Relaxed structures: Zn(0001) on TaN-ended Ta2N(−12−11) (ε-Fe2N structure)

The metal film is strained to fit the substrate, and the learned potential PET-MAD placed it. DFT then relaxed the substrate's upper half and the film's two nearest planes, with the rest of the film rigid.

The strained film alone (32 Zn atoms), relaxed in r2SCAN+rVV10:
32
Lattice="-1.4244 7.0747 0 -7.2167 0 0 0 0 28.2894" pbc="T T F"
Zn -3.836 0.415 15.844
Zn -1.302 1.292 15.816
Zn -5.974 2.188 15.827
Zn -3.442 3.086 15.78
Zn -0.94 3.955 15.824
Zn -5.612 4.83 15.8
Zn -3.079 5.709 15.811
Zn -7.786 6.616 15.816
Zn -5.394 0.704 18.118
Zn -2.867 1.595 18.11
Zn -7.553 2.473 18.107
Zn -5.024 3.362 18.114
Zn -2.502 4.241 18.121
Zn -7.194 5.127 18.11
Zn -4.66 6.014 18.113
Zn -2.132 6.893 18.111
Zn -3.832 0.412 20.355
Zn -1.304 1.296 20.355
Zn -5.992 2.18 20.355
Zn -3.464 3.065 20.355
Zn -0.936 3.949 20.355
Zn -5.624 4.833 20.355
Zn -3.096 5.718 20.355
Zn -7.785 6.602 20.355
Zn -5.395 0.706 22.725
Zn -2.867 1.591 22.725
Zn -7.555 2.475 22.725
Zn -5.027 3.359 22.725
Zn -2.499 4.244 22.725
Zn -7.187 5.128 22.725
Zn -4.659 6.012 22.725
Zn -2.131 6.897 22.725

The substrate's slab alone (12 N and 24 Ta atoms), relaxed in r2SCAN+rVV10:
36
Lattice="-1.4244 7.0747 0 -7.2167 0 0 0 0 28.2894" pbc="T T F"
N -0.527 0.43 5.5
N -7.477 4.167 6.297
Ta -7.742 6.339 6.347
N -5.561 6.509 6.298
Ta -4.422 1.505 6.499
Ta -2.348 4.039 6.504
Ta -7.279 2.023 6.606
Ta -3.421 6.739 6.606
Ta -5.412 4.431 6.736
N -3.9 3.191 7.622
Ta -2.381 1.95 8.574
Ta -7.63 4.303 8.619
Ta -5.725 6.631 8.619
N -7.47 2.177 8.788
N -3.608 6.893 8.788
Ta -0.046 0.038 8.975
Ta -5.332 2.397 8.974
Ta -3.403 4.754 8.974
N -7.216 5.907 9.959
Ta -7.673 2.344 10.932
Ta -5.75 4.707 10.914
Ta -3.814 7.059 10.931
N -5.531 2.59 11.16
N -3.632 4.91 11.16
Ta -5.364 0.436 11.288
Ta -3.391 2.776 11.314
Ta -1.488 5.171 11.288
N -1.884 1.541 12.314
Ta -0.368 0.3 13.179
Ta -5.741 2.693 13.248
Ta -3.774 5.096 13.248
Ta -3.426 0.716 13.467
Ta -1.379 3.216 13.465
Ta -6.688 5.474 13.455
N -5.505 0.566 13.632
N -1.642 5.284 13.633

The strained film alone (32 Zn atoms), relaxed in r2SCAN+rVV10:
32
Lattice="-1.4244 7.0747 0 -7.2167 0 0 0 0 28.2894" pbc="T T F"
Zn -3.494 0.75 15.94
Zn -0.965 1.634 15.94
Zn -5.654 2.519 15.94
Zn -3.126 3.403 15.94
Zn -7.814 4.287 15.94
Zn -5.286 5.172 15.94
Zn -2.758 6.056 15.94
Zn -7.446 6.941 15.94
Zn -0.368 0.157 18.259
Zn -5.056 1.041 18.259
Zn -2.528 1.925 18.259
Zn -7.217 2.81 18.259
Zn -4.688 3.694 18.259
Zn -2.16 4.578 18.259
Zn -6.849 5.463 18.259
Zn -4.321 6.347 18.259
Zn -3.481 0.761 20.522
Zn -0.952 1.645 20.522
Zn -5.641 2.529 20.522
Zn -3.113 3.414 20.522
Zn -7.801 4.298 20.522
Zn -5.273 5.182 20.522
Zn -2.745 6.067 20.522
Zn -7.433 6.951 20.522
Zn -0.355 0.171 22.892
Zn -5.043 1.055 22.892
Zn -2.515 1.94 22.892
Zn -7.204 2.824 22.892
Zn -4.675 3.708 22.892
Zn -2.147 4.593 22.892
Zn -6.836 5.477 22.892
Zn -4.307 6.361 22.892
